Relaxed crystal structures

Zn3ScGaO6 (R3m), relaxed in r2SCAN:
{"group": "R3m", "cell": {"a": 3.256, "c": 41.26}, "sites": [["Zn", "3a", 0, 0, 0], ["Zn", "3a", 0, 0, 0.1263], ["Zn", "3a", 0, 0, 0.5225], ["Sc", "3a", 0, 0, 0.2613], ["Ga", "3a", 0, 0, 0.3965], ["O", "3a", 0, 0, 0.0633], ["O", "3a", 0, 0, 0.174], ["O", "3a", 0, 0, 0.3487], ["O", "3a", 0, 0, 0.4445], ["O", "3a", 0, 0, 0.57], ["O", "3a", 0, 0, 0.9527]]}

ScAl3O3N2 (P63/mmc), relaxed in r2SCAN:
{"group": "P6_3/mmc", "cell": {"a": 3.193, "c": 21.165}, "sites": [["Sc", "2a", 0, 0, 0], ["Al", "4f", "1/3", "2/3", 0.1368], ["Al", "2b", 0, 0, 0.25], ["N", "4e", 0, 0, 0.1563], ["O", "4f", "1/3", "2/3", 0.0488], ["O", "2c", "1/3", "2/3", 0.25]]}

ScAl3O3N2 (P63mc), relaxed in r2SCAN:
{"group": "P6_3mc", "cell": {"a": 3.174, "c": 21.414}, "sites": [["Sc", "2a", 0, 0, 0], ["Al", "2b", "1/3", "2/3", 0.1357], ["Al", "2a", 0, 0, 0.25], ["Al", "2b", "1/3", "2/3", 0.3631], ["O", "2b", "1/3", "2/3", 0.0453], ["O", "2a", 0, 0, 0.1304], ["O", "2b", "1/3", "2/3", 0.4482], ["N", "2b", "1/3", "2/3", 0.2265], ["N", "2a", 0, 0, 0.3403]]}

Mg9Sc2O9N2 (I4/mmm), relaxed in r2SCAN:
{"group": "I4/mmm", "cell": {"a": 3.038, "c": 46.775}, "sites": [["Mg", "2a", 0, 0, 0], ["N", "4e", 0, 0, 0.0473], ["Mg", "4e", 0, 0, 0.0944], ["O", "4e", 0, 0, 0.139], ["Mg", "4e", 0, 0, 0.1834], ["O", "4e", 0, 0, 0.2278], ["Mg", "4e", 0, 0, 0.2722], ["O", "4e", 0, 0, 0.3166], ["Mg", "4e", 0, 0, 0.3609], ["O", "4e", 0, 0, 0.4052], ["Sc", "4e", 0, 0, 0.4526], ["O", "2b", 0, 0, 0.5]]}

Mg4ScO4N (Pmmn), relaxed in r2SCAN:
{"group": "Pmmn", "origin": 2, "cell": {"a": 3.033, "b": 4.302, "c": 15.082}, "sites": [["Sc", "2a", 0.25, 0.25, 0.0507], ["N", "2b", 0.25, 0.75, 0.0507], ["Mg", "2a", 0.25, 0.25, 0.2565], ["O", "2b", 0.25, 0.75, 0.2554], ["Mg", "2a", 0.25, 0.25, 0.4514], ["O", "2b", 0.25, 0.75, 0.451], ["Mg", "2a", 0.25, 0.25, 0.6471], ["O", "2b", 0.25, 0.75, 0.6466], ["Mg", "2a", 0.25, 0.25, 0.8443], ["O", "2b", 0.25, 0.75, 0.8411]]}

ScAl3O3N2 (R3m), relaxed in r2SCAN:
{"group": "R3m", "cell": {"a": 3.163, "c": 32.403}, "sites": [["Sc", "3a", 0, 0, 0], ["Al", "3a", 0, 0, 0.4266], ["Al", "3a", 0, 0, 0.8352], ["Al", "3a", 0, 0, 0.5764], ["O", "3a", 0, 0, 0.3653], ["O", "3a", 0, 0, 0.7575], ["O", "3a", 0, 0, 0.6332], ["N", "3a", 0, 0, 0.487], ["N", "3a", 0, 0, 0.8953]]}
